Relaxed structures from a DFT study of the reaction N-H* + HfCl4 → N-HfCl3* + HCl (first ligand exchange) on AlN(10-10), with one NH2 on each top Al and one H on each top N

They can include metastable forms and reference structures, such as a clean host or a free molecule. Learned potentials proposed many of the starting structures, and made any amorphous part.

A slab (Al48Cl4H36HfN60), relaxed in r2SCAN+rVV10 with the first 72 atoms held:
149
Lattice="10.556 0 0 -4.6852 8.7729 0 0 0 30" pbc="T T F"
H 1.182 0.505 6
H 3.919 1.971 6
H 6.657 3.428 6
H -1.161 4.895 6
H 1.577 6.352 6
H 4.315 7.818 6
H 2.739 0.37 6.476
H 5.476 1.83 6.475
H 8.215 3.294 6.476
H 0.396 4.754 6.476
H 3.135 6.218 6.476
H 5.872 7.679 6.476
N 1.778 0.233 6.77
N 4.515 1.695 6.77
N 7.253 3.156 6.771
N -0.566 4.62 6.77
N 2.173 6.081 6.771
N 4.91 7.544 6.77
H 8.093 1.277 7.665
H 0.274 2.738 7.665
H 3.012 4.201 7.665
H 5.75 5.662 7.665
H -2.068 7.125 7.665
H 0.67 8.586 7.665
Al 1.391 0.721 8.49
Al 4.128 2.183 8.49
Al 6.866 3.645 8.49
Al -0.952 5.107 8.49
Al 1.786 6.569 8.49
Al 4.524 8.031 8.49
N 8.298 0.921 8.607
N 0.48 2.384 8.607
N 3.218 3.846 8.607
N 5.956 5.308 8.607
N -1.863 6.77 8.607
N 0.875 8.232 8.607
N 3.023 0.95 9.423
N 5.761 2.412 9.423
N -2.057 3.875 9.423
N 0.681 5.337 9.423
N 3.418 6.799 9.423
N -4.4 8.261 9.423
Al 6.633 0.752 9.457
Al 9.371 2.214 9.457
Al 1.553 3.676 9.457
Al 4.29 5.138 9.457
Al 7.028 6.6 9.457
Al -0.79 8.062 9.457
Al 0.003 0.001 11.213
N 6.924 0.212 11.232
Al 2.741 1.463 11.213
N -0.894 1.674 11.232
Al 5.479 2.925 11.213
N 1.843 3.136 11.232
Al -2.339 4.387 11.213
N 4.581 4.598 11.232
Al 0.398 5.849 11.213
N -3.237 6.06 11.232
Al 3.136 7.311 11.213
N -0.499 7.522 11.232
Al 5.278 0.001 12.131
N 1.648 0.213 12.116
Al 8.016 1.463 12.131
N 4.386 1.676 12.116
Al 0.198 2.925 12.131
N 7.124 3.138 12.116
Al 2.936 4.387 12.131
N -0.694 4.6 12.116
Al 5.673 5.849 12.131
N 2.043 6.062 12.116
Al -2.145 7.311 12.131
N 4.781 7.524 12.116
Al 1.368 0.732 13.905
N 8.292 0.942 13.92
Al 4.11 2.196 13.905
N 0.473 2.405 13.918
Al 6.847 3.656 13.907
N 3.213 3.869 13.919
Al -0.973 5.117 13.906
N 5.951 5.33 13.916
Al 1.768 6.582 13.907
N -1.867 6.791 13.921
Al 4.503 8.043 13.908
N 0.871 8.254 13.922
Al 6.65 0.731 14.825
N 3.017 0.939 14.801
Al 9.384 2.191 14.825
N 5.756 2.405 14.802
Al 1.565 3.657 14.816
N -2.062 3.869 14.809
Al 4.306 5.122 14.821
N 0.672 5.334 14.806
Al 7.039 6.578 14.817
N 3.409 6.796 14.811
Al -0.773 8.039 14.816
N -4.404 8.255 14.809
Al 10.535 0.02 16.587
N 6.912 0.209 16.619
Al 2.724 1.499 16.566
N 9.653 1.668 16.609
Al 5.467 2.954 16.577
N 1.836 3.139 16.599
Al 8.197 4.401 16.589
N 4.587 4.607 16.6
Al 0.395 5.862 16.584
N -3.237 6.063 16.605
Al 3.134 7.335 16.596
N -0.496 7.519 16.623
N 1.661 0.203 17.424
N 4.383 1.667 17.414
N 7.132 3.107 17.425
N -0.687 4.586 17.431
N 2.057 6.046 17.43
N 4.803 7.497 17.44
Al 5.267 0.009 17.513
Al 0.2 2.896 17.542
Al 2.953 4.36 17.532
Al -2.143 7.299 17.495
Al 8.022 1.436 17.571
Al 5.682 5.823 17.562
H 4.186 2.064 18.349
H 1.568 0.515 18.394
H 6.963 3.498 18.364
H -0.762 4.853 18.417
H 1.871 6.234 18.42
H 4.569 7.899 18.367
N 3.269 3.803 19.229
N 5.981 5.19 19.243
N 8.354 0.831 19.253
N 0.288 2.514 19.3
N -2.052 6.92 19.337
N 0.738 8.506 19.37
H -2.223 5.931 19.522
H 9.145 1.341 19.646
H 2.54 3.216 19.62
H 5.352 4.457 19.554
H 1.623 8.063 19.612
H -2.88 7.361 19.742
H 5.507 0.668 19.774
H 0.71 1.727 19.77
H 3.468 4.491 19.946
H 7.678 0.742 19.998
H 0.236 3.262 19.979
H 6.202 5.742 20.061
Cl 0.646 5.595 20.455
Cl 2.791 0.866 20.772
Hf -0.621 7.594 21.042
Cl -2.126 6.49 22.489
Cl 0.975 8.479 22.542

A slab (Al48Cl4H36HfN60), relaxed in r2SCAN+rVV10 with the first 72 atoms held:
149
Lattice="10.556 0 0 -4.6852 8.7729 0 0 0 30" pbc="T T F"
H 1.182 0.505 6
H 3.919 1.971 6
H 6.657 3.428 6
H -1.161 4.895 6
H 1.577 6.352 6
H 4.315 7.818 6
H 2.739 0.37 6.476
H 5.476 1.83 6.475
H 8.215 3.294 6.476
H 0.396 4.754 6.476
H 3.135 6.218 6.476
H 5.872 7.679 6.476
N 1.778 0.233 6.77
N 4.515 1.695 6.77
N 7.253 3.156 6.771
N -0.566 4.62 6.77
N 2.173 6.081 6.771
N 4.91 7.544 6.77
H 8.093 1.277 7.665
H 0.274 2.738 7.665
H 3.012 4.201 7.665
H 5.75 5.662 7.665
H -2.068 7.125 7.665
H 0.67 8.586 7.665
Al 1.391 0.721 8.49
Al 4.128 2.183 8.49
Al 6.866 3.645 8.49
Al -0.952 5.107 8.49
Al 1.786 6.569 8.49
Al 4.524 8.031 8.49
N 8.298 0.921 8.607
N 0.48 2.384 8.607
N 3.218 3.846 8.607
N 5.956 5.308 8.607
N -1.863 6.77 8.607
N 0.875 8.232 8.607
N 3.023 0.95 9.423
N 5.761 2.412 9.423
N -2.057 3.875 9.423
N 0.681 5.337 9.423
N 3.418 6.799 9.423
N -4.4 8.261 9.423
Al 6.633 0.752 9.457
Al 9.371 2.214 9.457
Al 1.553 3.676 9.457
Al 4.29 5.138 9.457
Al 7.028 6.6 9.457
Al -0.79 8.062 9.457
Al 0.003 0.001 11.213
N 6.924 0.212 11.232
Al 2.741 1.463 11.213
N -0.894 1.674 11.232
Al 5.479 2.925 11.213
N 1.843 3.136 11.232
Al -2.339 4.387 11.213
N 4.581 4.598 11.232
Al 0.398 5.849 11.213
N -3.237 6.06 11.232
Al 3.136 7.311 11.213
N -0.499 7.522 11.232
Al 5.278 0.001 12.131
N 1.648 0.213 12.116
Al 8.016 1.463 12.131
N 4.386 1.676 12.116
Al 0.198 2.925 12.131
N 7.124 3.138 12.116
Al 2.936 4.387 12.131
N -0.694 4.6 12.116
Al 5.673 5.849 12.131
N 2.043 6.062 12.116
Al -2.145 7.311 12.131
N 4.781 7.524 12.116
Al 1.368 0.732 13.905
N 8.293 0.942 13.919
Al 4.11 2.195 13.905
N 0.474 2.405 13.918
Al 6.847 3.656 13.907
N 3.213 3.869 13.918
Al -0.973 5.117 13.906
N 5.952 5.329 13.916
Al 1.768 6.582 13.907
N -1.866 6.791 13.921
Al 4.503 8.043 13.908
N 0.871 8.254 13.921
Al 6.65 0.731 14.824
N 3.018 0.938 14.801
Al 9.384 2.19 14.825
N 5.756 2.404 14.802
Al 1.566 3.656 14.816
N -2.062 3.869 14.808
Al 4.307 5.121 14.821
N 0.673 5.333 14.805
Al 7.04 6.577 14.817
N 3.41 6.795 14.811
Al -0.773 8.039 14.816
N -4.404 8.254 14.808
Al 10.535 0.019 16.587
N 6.913 0.208 16.618
Al 2.725 1.497 16.567
N 9.655 1.667 16.608
Al 5.467 2.952 16.579
N 1.838 3.138 16.599
Al 8.198 4.4 16.588
N 4.588 4.606 16.6
Al 0.395 5.861 16.583
N -3.236 6.063 16.605
Al 3.134 7.334 16.595
N -0.496 7.518 16.623
N 1.661 0.202 17.424
N 4.384 1.665 17.415
N 7.134 3.105 17.426
N -0.687 4.584 17.431
N 2.057 6.046 17.428
N 4.804 7.496 17.44
Al 5.268 0.007 17.513
Al 0.203 2.895 17.542
Al 2.954 4.36 17.532
Al -2.143 7.298 17.496
Al 8.023 1.434 17.57
Al 5.683 5.822 17.562
H 4.185 2.061 18.349
H 1.561 0.509 18.395
H 6.971 3.496 18.366
H -0.759 4.856 18.416
H 1.873 6.233 18.419
H 4.568 7.897 18.366
N 3.271 3.809 19.23
N 5.989 5.19 19.243
N 8.357 0.826 19.251
N 0.292 2.508 19.299
N -2.05 6.921 19.338
N 0.745 8.502 19.369
H -2.223 5.932 19.523
H 9.169 1.313 19.633
H 2.529 3.244 19.631
H 5.369 4.449 19.555
H 1.634 8.064 19.609
H -2.876 7.364 19.744
H 5.51 0.664 19.774
H 0.789 1.767 19.772
H 3.49 4.499 19.938
H 7.687 0.761 20.005
H 0.169 3.248 19.978
H 6.196 5.748 20.06
Cl 0.639 5.587 20.456
Cl 2.808 0.871 20.767
Hf -0.613 7.592 21.042
Cl -2.13 6.506 22.491
Cl 0.985 8.474 22.54

A slab (Al48Cl4H36HfN60), relaxed in r2SCAN+rVV10 with the first 72 atoms held:
149
Lattice="10.556 0 0 -4.6852 8.7729 0 0 0 30" pbc="T T F"
H 1.182 0.505 6
H 3.92 1.971 6
H 6.657 3.428 6
H -1.161 4.895 6
H 1.577 6.352 6
H 4.315 7.818 6
H 2.739 0.37 6.476
H 5.476 1.83 6.475
H 8.215 3.294 6.476
H 0.396 4.754 6.476
H 3.135 6.218 6.476
H 5.872 7.679 6.476
N 1.778 0.233 6.77
N 4.515 1.695 6.77
N 7.253 3.156 6.77
N -0.566 4.62 6.77
N 2.173 6.081 6.771
N 4.91 7.544 6.77
H 8.093 1.277 7.665
H 0.274 2.738 7.665
H 3.012 4.201 7.665
H 5.75 5.662 7.665
H -2.068 7.125 7.665
H 0.67 8.586 7.665
Al 1.391 0.721 8.49
Al 4.128 2.183 8.49
Al 6.866 3.645 8.49
Al -0.952 5.107 8.49
Al 1.786 6.569 8.49
Al 4.524 8.031 8.49
N 8.298 0.921 8.608
N 0.48 2.384 8.607
N 3.218 3.846 8.607
N 5.956 5.308 8.607
N -1.863 6.77 8.607
N 0.875 8.232 8.607
N 3.023 0.95 9.423
N 5.761 2.412 9.423
N -2.057 3.875 9.423
N 0.681 5.337 9.423
N 3.418 6.799 9.423
N -4.4 8.261 9.423
Al 6.633 0.752 9.457
Al 9.371 2.214 9.457
Al 1.553 3.676 9.457
Al 4.29 5.138 9.457
Al 7.028 6.6 9.457
Al -0.79 8.062 9.457
Al 0.003 0.001 11.213
N 6.924 0.212 11.232
Al 2.741 1.463 11.213
N -0.894 1.674 11.232
Al 5.479 2.925 11.213
N 1.844 3.136 11.232
Al -2.339 4.387 11.213
N 4.581 4.598 11.232
Al 0.398 5.849 11.213
N -3.237 6.06 11.232
Al 3.136 7.311 11.213
N -0.499 7.522 11.232
Al 5.278 0.001 12.131
N 1.648 0.214 12.116
Al 8.016 1.463 12.131
N 4.386 1.676 12.116
Al 0.198 2.925 12.131
N 7.124 3.138 12.116
Al 2.936 4.387 12.131
N -0.694 4.6 12.116
Al 5.673 5.849 12.131
N 2.043 6.062 12.116
Al -2.145 7.311 12.131
N 4.781 7.524 12.116
Al 1.368 0.731 13.905
N 8.294 0.943 13.916
Al 4.109 2.196 13.905
N 0.475 2.406 13.919
Al 6.846 3.657 13.909
N 3.215 3.869 13.918
Al -0.975 5.117 13.907
N 5.953 5.33 13.92
Al 1.767 6.581 13.906
N -1.867 6.792 13.922
Al 4.503 8.041 13.907
N 0.871 8.254 13.921
Al 6.652 0.733 14.817
N 3.02 0.94 14.801
Al 9.382 2.194 14.821
N 5.753 2.404 14.808
Al 1.568 3.658 14.816
N -2.065 3.871 14.811
Al 4.309 5.118 14.826
N 0.672 5.333 14.806
Al -3.514 6.578 14.825
N 3.409 6.791 14.809
Al -0.774 8.039 14.816
N -4.406 8.252 14.802
Al 10.539 0.024 16.578
N 6.925 0.214 16.605
Al 2.718 1.494 16.567
N 9.654 1.674 16.601
Al 5.473 2.953 16.587
N 1.849 3.144 16.599
Al 8.195 4.4 16.596
N 4.594 4.602 16.609
Al 0.387 5.857 16.583
N -3.226 6.069 16.619
Al 3.133 7.333 16.589
N -0.495 7.519 16.623
N 1.655 0.209 17.415
N 4.386 1.657 17.424
N 7.133 3.102 17.44
N -0.691 4.578 17.429
N 2.05 6.046 17.431
N 4.801 7.497 17.425
Al 0.212 2.895 17.532
Al 2.96 4.368 17.543
Al -2.143 7.325 17.513
Al 0.604 8.765 17.495
Al 8.035 1.441 17.562
Al 5.694 5.829 17.571
H 1.437 0.594 18.349
H 4.182 1.908 18.395
H 6.928 3.521 18.366
H -0.743 4.836 18.419
H 1.867 6.256 18.416
H 4.57 7.856 18.364
N 8.395 0.838 19.243
N 0.497 2.326 19.23
N 3.228 4.083 19.3
N 6.014 5.212 19.252
N 0.869 8.479 19.337
N -2.001 7.04 19.37
H 1.784 8.067 19.522
H 9.354 0.955 19.554
H 1.387 2.616 19.622
H 5.153 4.833 19.646
H -2.12 6.057 19.612
H 5.651 0.639 19.741
H 3.621 3.282 19.773
H -2.826 7.486 19.775
H -0.188 2.539 19.944
H 2.649 4.562 19.979
H 6.467 5.721 19.998
H 7.813 0.959 20.06
Cl 0.471 5.502 20.458
Cl 3.204 1.087 20.768
Hf -0.489 7.665 21.042
Cl -2.113 6.831 22.541
Cl 1.264 8.307 22.489

A slab (Al48H36N60), relaxed in r2SCAN+rVV10 with the first 72 atoms held:
144
Lattice="10.556 0 0 -4.6852 8.7729 0 0 0 30" pbc="T T F"
H 1.182 0.505 6
H 3.92 1.971 6
H 6.657 3.428 6
H -1.161 4.895 6
H 1.577 6.352 6
H 4.315 7.818 6
H 2.739 0.37 6.476
H 5.476 1.83 6.475
H 8.215 3.294 6.476
H 0.396 4.754 6.476
H 3.135 6.218 6.476
H 5.872 7.679 6.476
N 1.778 0.233 6.77
N 4.515 1.695 6.77
N 7.253 3.156 6.77
N -0.566 4.62 6.77
N 2.173 6.081 6.771
N 4.91 7.544 6.77
H 8.093 1.277 7.665
H 0.274 2.738 7.665
H 3.012 4.201 7.665
H 5.75 5.662 7.665
H -2.068 7.125 7.665
H 0.67 8.586 7.665
Al 1.391 0.721 8.49
Al 4.128 2.183 8.49
Al 6.866 3.645 8.49
Al -0.952 5.107 8.49
Al 1.786 6.569 8.49
Al 4.524 8.031 8.49
N 8.298 0.921 8.608
N 0.48 2.384 8.607
N 3.218 3.846 8.607
N 5.956 5.308 8.607
N -1.863 6.77 8.607
N 0.875 8.232 8.607
N 3.023 0.95 9.423
N 5.761 2.412 9.423
N -2.057 3.875 9.423
N 0.681 5.337 9.423
N 3.418 6.799 9.423
N -4.4 8.261 9.423
Al 6.633 0.752 9.457
Al 9.371 2.214 9.457
Al 1.553 3.676 9.457
Al 4.29 5.138 9.457
Al 7.028 6.6 9.457
Al -0.79 8.062 9.457
Al 0.003 0.001 11.213
N 6.924 0.212 11.232
Al 2.741 1.463 11.213
N -0.894 1.674 11.232
Al 5.479 2.925 11.213
N 1.844 3.136 11.232
Al -2.339 4.387 11.213
N 4.581 4.598 11.232
Al 0.398 5.849 11.213
N -3.237 6.06 11.232
Al 3.136 7.311 11.213
N -0.499 7.522 11.232
Al 5.278 0.001 12.131
N 1.648 0.214 12.116
Al 8.016 1.463 12.131
N 4.386 1.676 12.116
Al 0.198 2.925 12.131
N 7.124 3.138 12.116
Al 2.936 4.387 12.131
N -0.694 4.6 12.116
Al 5.673 5.849 12.131
N 2.043 6.062 12.116
Al -2.145 7.311 12.131
N 4.781 7.524 12.116
Al 1.371 0.733 13.905
N 8.293 0.943 13.92
Al 4.109 2.195 13.906
N 0.474 2.405 13.92
Al 6.847 3.657 13.905
N 3.212 3.867 13.92
Al -0.971 5.119 13.906
N 5.95 5.33 13.92
Al 1.766 6.582 13.905
N -1.868 6.791 13.92
Al 4.504 8.043 13.906
N 0.869 8.254 13.92
Al 6.647 0.73 14.822
N 3.018 0.944 14.805
Al 9.384 2.192 14.822
N 5.756 2.407 14.804
Al 1.566 3.654 14.822
N -2.063 3.869 14.804
Al 4.304 5.116 14.822
N 0.676 5.331 14.805
Al -3.514 6.579 14.822
N 3.413 6.793 14.804
Al -0.777 8.041 14.822
N -4.405 8.255 14.804
Al -0.007 0.025 16.579
N 6.916 0.211 16.612
Al 2.73 1.487 16.579
N 9.654 1.673 16.612
Al 5.469 2.949 16.579
N 1.835 3.135 16.612
Al -2.35 4.411 16.579
N 4.574 4.597 16.612
Al 0.388 5.873 16.579
N 7.311 6.059 16.612
Al 3.125 7.336 16.579
N -0.507 7.521 16.612
N 1.664 0.197 17.43
N 4.401 1.66 17.427
N 7.139 3.122 17.43
N -0.679 4.584 17.427
N 2.059 6.045 17.43
N 4.796 7.509 17.427
Al 8.016 1.439 17.545
Al 0.195 2.904 17.544
Al 2.936 4.363 17.545
Al 5.671 5.828 17.543
Al -2.145 7.288 17.545
Al 0.59 8.753 17.543
H 1.485 0.564 18.373
H 4.216 2.033 18.367
H 6.961 3.488 18.373
H -0.864 4.957 18.368
H 1.882 6.412 18.373
H 4.612 7.88 18.368
N 8.211 0.839 19.263
N 0.386 2.324 19.268
N 3.131 3.76 19.261
N 5.86 5.25 19.268
N -1.949 6.685 19.262
N 0.782 8.174 19.268
H 7.546 0.131 19.559
H -0.25 1.591 19.566
H 2.465 3.054 19.558
H 5.229 4.513 19.565
H -2.616 5.98 19.558
H 0.148 7.44 19.566
H 5.541 0.063 20.03
H 8.33 1.484 20.033
H 0.462 2.986 20.03
H 3.252 4.404 20.032
H 5.936 5.91 20.031
H -1.828 7.33 20.032

A slab (Al48Cl3H35HfN60), relaxed in r2SCAN+rVV10 with the first 72 atoms held:
147
Lattice="10.556 0 0 -4.6852 8.7729 0 0 0 30" pbc="T T F"
H 1.182 0.505 6
H 3.919 1.971 6
H 6.657 3.428 6
H -1.161 4.895 6
H 1.577 6.352 6
H 4.315 7.818 6
H 2.739 0.37 6.476
H 5.476 1.83 6.475
H 8.215 3.294 6.476
H 0.396 4.754 6.476
H 3.135 6.218 6.476
H 5.872 7.679 6.476
N 1.778 0.233 6.77
N 4.515 1.695 6.77
N 7.253 3.156 6.771
N -0.566 4.62 6.77
N 2.173 6.081 6.771
N 4.91 7.544 6.77
H 8.093 1.277 7.665
H 0.274 2.738 7.665
H 3.012 4.201 7.665
H 5.75 5.662 7.665
H -2.068 7.125 7.665
H 0.67 8.586 7.665
Al 1.391 0.721 8.49
Al 4.128 2.183 8.49
Al 6.866 3.645 8.49
Al -0.952 5.107 8.49
Al 1.786 6.569 8.49
Al 4.524 8.031 8.49
N 8.298 0.921 8.607
N 0.48 2.384 8.607
N 3.218 3.846 8.607
N 5.956 5.308 8.607
N -1.863 6.77 8.607
N 0.875 8.232 8.607
N 3.023 0.95 9.423
N 5.761 2.412 9.423
N -2.057 3.875 9.423
N 0.681 5.337 9.423
N 3.418 6.799 9.423
N -4.4 8.261 9.423
Al 6.633 0.752 9.457
Al 9.371 2.214 9.457
Al 1.553 3.676 9.457
Al 4.29 5.138 9.457
Al 7.028 6.6 9.457
Al -0.79 8.062 9.457
Al 0.003 0.001 11.213
N 6.924 0.212 11.232
Al 2.741 1.463 11.213
N -0.894 1.674 11.232
Al 5.479 2.925 11.213
N 1.843 3.136 11.232
Al -2.339 4.387 11.213
N 4.581 4.598 11.232
Al 0.398 5.849 11.213
N -3.237 6.06 11.232
Al 3.136 7.311 11.213
N -0.499 7.522 11.232
Al 5.278 0.001 12.131
N 1.648 0.213 12.116
Al 8.016 1.463 12.131
N 4.386 1.676 12.116
Al 0.198 2.925 12.131
N 7.124 3.138 12.116
Al 2.936 4.387 12.131
N -0.694 4.6 12.116
Al 5.673 5.849 12.131
N 2.043 6.062 12.116
Al -2.145 7.311 12.131
N 4.781 7.524 12.116
Al 1.369 0.733 13.909
N 8.295 0.945 13.92
Al 4.106 2.195 13.904
N 0.476 2.405 13.923
Al 6.847 3.657 13.906
N 3.213 3.868 13.919
Al -0.972 5.118 13.905
N 5.951 5.33 13.919
Al 1.766 6.578 13.907
N -1.869 6.791 13.913
Al 4.505 8.044 13.906
N 0.872 8.253 13.919
Al 6.65 0.73 14.814
N 3.018 0.946 14.807
Al -1.168 2.193 14.824
N 5.753 2.401 14.804
Al 1.57 3.653 14.829
N -2.061 3.867 14.805
Al 4.305 5.117 14.821
N 0.675 5.326 14.803
Al -3.513 6.583 14.818
N 3.414 6.794 14.807
Al -0.78 8.041 14.81
N -4.411 8.258 14.814
Al -0.005 0.021 16.599
N 6.933 0.212 16.612
Al 2.724 1.482 16.587
N 9.653 1.674 16.624
Al 5.461 2.952 16.575
N 1.846 3.134 16.619
Al -2.355 4.416 16.578
N 4.58 4.597 16.605
Al 0.384 5.866 16.578
N -3.232 6.069 16.6
Al 3.129 7.322 16.586
N -0.508 7.518 16.588
N 1.665 0.193 17.435
N 4.403 1.65 17.431
N 7.125 3.126 17.418
N -0.688 4.578 17.429
N 2.054 6.035 17.42
N 4.791 7.505 17.446
Al 8.006 1.469 17.509
Al 5.695 5.818 17.537
Al -2.14 7.293 17.546
Al 0.598 8.734 17.498
Al 0.211 2.903 17.561
Al 2.949 4.367 17.562
H 6.923 3.54 18.345
H 1.442 0.578 18.368
H 4.286 1.914 18.413
H -0.821 4.937 18.381
H 1.875 6.396 18.365
H 4.623 7.696 18.44
N 6.048 5.237 19.223
N 0.822 8.162 19.219
N 0.538 2.331 19.259
N 3.088 4.016 19.331
N -1.836 6.788 19.275
N 8.149 1.182 19.385
H 0.089 7.476 19.456
H 9.053 0.782 19.629
H 1.36 2.806 19.634
H 5.287 4.714 19.644
H -2.316 5.964 19.62
H 8.143 2.117 19.792
H 3.605 3.293 19.815
H 6.322 5.918 19.92
H -0.15 2.33 19.998
H 2.986 4.782 19.987
H -1.85 7.463 20.03
Hf 6.593 0.051 20.696
Cl 3.799 7.288 20.82
Cl 5.795 2.309 21.016
Cl 0.836 7.907 22.582

A slab (Al48Cl3H35HfN60), relaxed in r2SCAN+rVV10 with the first 72 atoms held:
147
Lattice="10.556 0 0 -4.6852 8.7729 0 0 0 30" pbc="T T F"
H 1.182 0.505 6
H 3.919 1.971 6
H 6.657 3.428 6
H -1.161 4.895 6
H 1.577 6.352 6
H 4.315 7.818 6
H 2.739 0.37 6.476
H 5.476 1.83 6.475
H 8.215 3.294 6.476
H 0.396 4.754 6.476
H 3.135 6.218 6.476
H 5.872 7.679 6.476
N 1.778 0.233 6.77
N 4.515 1.695 6.77
N 7.253 3.156 6.771
N -0.566 4.62 6.77
N 2.173 6.081 6.771
N 4.91 7.544 6.77
H 8.093 1.277 7.665
H 0.274 2.738 7.665
H 3.012 4.201 7.665
H 5.75 5.662 7.665
H -2.068 7.125 7.665
H 0.67 8.586 7.665
Al 1.391 0.721 8.49
Al 4.128 2.183 8.49
Al 6.866 3.645 8.49
Al -0.952 5.107 8.49
Al 1.786 6.569 8.49
Al 4.524 8.031 8.49
N 8.298 0.921 8.607
N 0.48 2.384 8.607
N 3.218 3.846 8.607
N 5.956 5.308 8.607
N -1.863 6.77 8.607
N 0.875 8.232 8.607
N 3.023 0.95 9.423
N 5.761 2.412 9.423
N -2.057 3.875 9.423
N 0.681 5.337 9.423
N 3.418 6.799 9.423
N -4.4 8.261 9.423
Al 6.633 0.752 9.457
Al 9.371 2.214 9.457
Al 1.553 3.676 9.457
Al 4.29 5.138 9.457
Al 7.028 6.6 9.457
Al -0.79 8.062 9.457
Al 0.003 0.001 11.213
N 6.924 0.212 11.232
Al 2.741 1.463 11.213
N -0.894 1.674 11.232
Al 5.479 2.925 11.213
N 1.843 3.136 11.232
Al -2.339 4.387 11.213
N 4.581 4.598 11.232
Al 0.398 5.849 11.213
N -3.237 6.06 11.232
Al 3.136 7.311 11.213
N -0.499 7.522 11.232
Al 5.278 0.001 12.131
N 1.648 0.213 12.116
Al 8.016 1.463 12.131
N 4.386 1.676 12.116
Al 0.198 2.925 12.131
N 7.124 3.138 12.116
Al 2.936 4.387 12.131
N -0.694 4.6 12.116
Al 5.673 5.849 12.131
N 2.043 6.062 12.116
Al -2.145 7.311 12.131
N 4.781 7.524 12.116
Al 1.37 0.732 13.906
N 8.294 0.945 13.916
Al 4.109 2.196 13.905
N 0.476 2.406 13.92
Al 6.847 3.657 13.909
N 3.213 3.869 13.921
Al -0.974 5.118 13.906
N 5.952 5.329 13.92
Al 1.766 6.578 13.908
N -1.868 6.791 13.918
Al 4.502 8.043 13.903
N 0.871 8.252 13.92
Al 6.649 0.734 14.815
N 3.019 0.942 14.803
Al -1.172 2.196 14.82
N 5.753 2.407 14.807
Al 1.568 3.655 14.824
N -2.063 3.873 14.815
Al 4.307 5.117 14.826
N 0.669 5.328 14.808
Al 7.042 6.577 14.818
N 3.415 6.792 14.803
Al -0.775 8.039 14.814
N -4.407 8.252 14.802
Al 10.533 0.027 16.573
N 6.927 0.218 16.597
Al 2.738 1.493 16.576
N 9.655 1.678 16.602
Al 5.461 2.942 16.589
N 1.851 3.138 16.612
Al -2.35 4.404 16.598
N 4.587 4.6 16.615
Al 0.386 5.86 16.587
N -3.232 6.065 16.613
Al 3.128 7.337 16.579
N -0.507 7.516 16.611
N 1.653 0.206 17.406
N 4.397 1.644 17.436
N 7.128 3.115 17.432
N 2.055 6.045 17.402
N 4.799 7.503 17.437
Al 8.025 1.442 17.547
Al 0.225 2.881 17.55
N -0.681 4.569 17.462
Al -2.147 7.317 17.496
Al 0.612 8.75 17.52
Al 2.946 4.376 17.551
Al 5.684 5.824 17.554
H 1.434 0.53 18.353
H 4.207 2.006 18.383
H 6.993 3.469 18.385
H -0.758 4.84 18.45
H 1.859 6.361 18.359
H 4.56 7.86 18.373
N 0.917 8.207 19.239
N 8.309 0.897 19.263
N 0.468 2.289 19.253
N 3.23 3.906 19.282
N 6.018 5.291 19.272
N -2.019 7.032 19.365
H 1.893 8.378 19.506
H 9.255 1.07 19.595
H 5.535 4.474 19.627
H -2.284 6.071 19.586
H 1.367 2.049 19.653
H 2.421 3.594 19.804
H -2.766 7.594 19.773
H 3.679 4.593 19.875
H 7.685 1.148 20.021
H -0.051 2.73 20.003
H 6.041 5.953 20.037
Hf -0.238 7.651 20.722
Cl -0.055 5.235 20.868
Cl 2.941 0.713 21.162
Cl 1.179 8.04 22.566
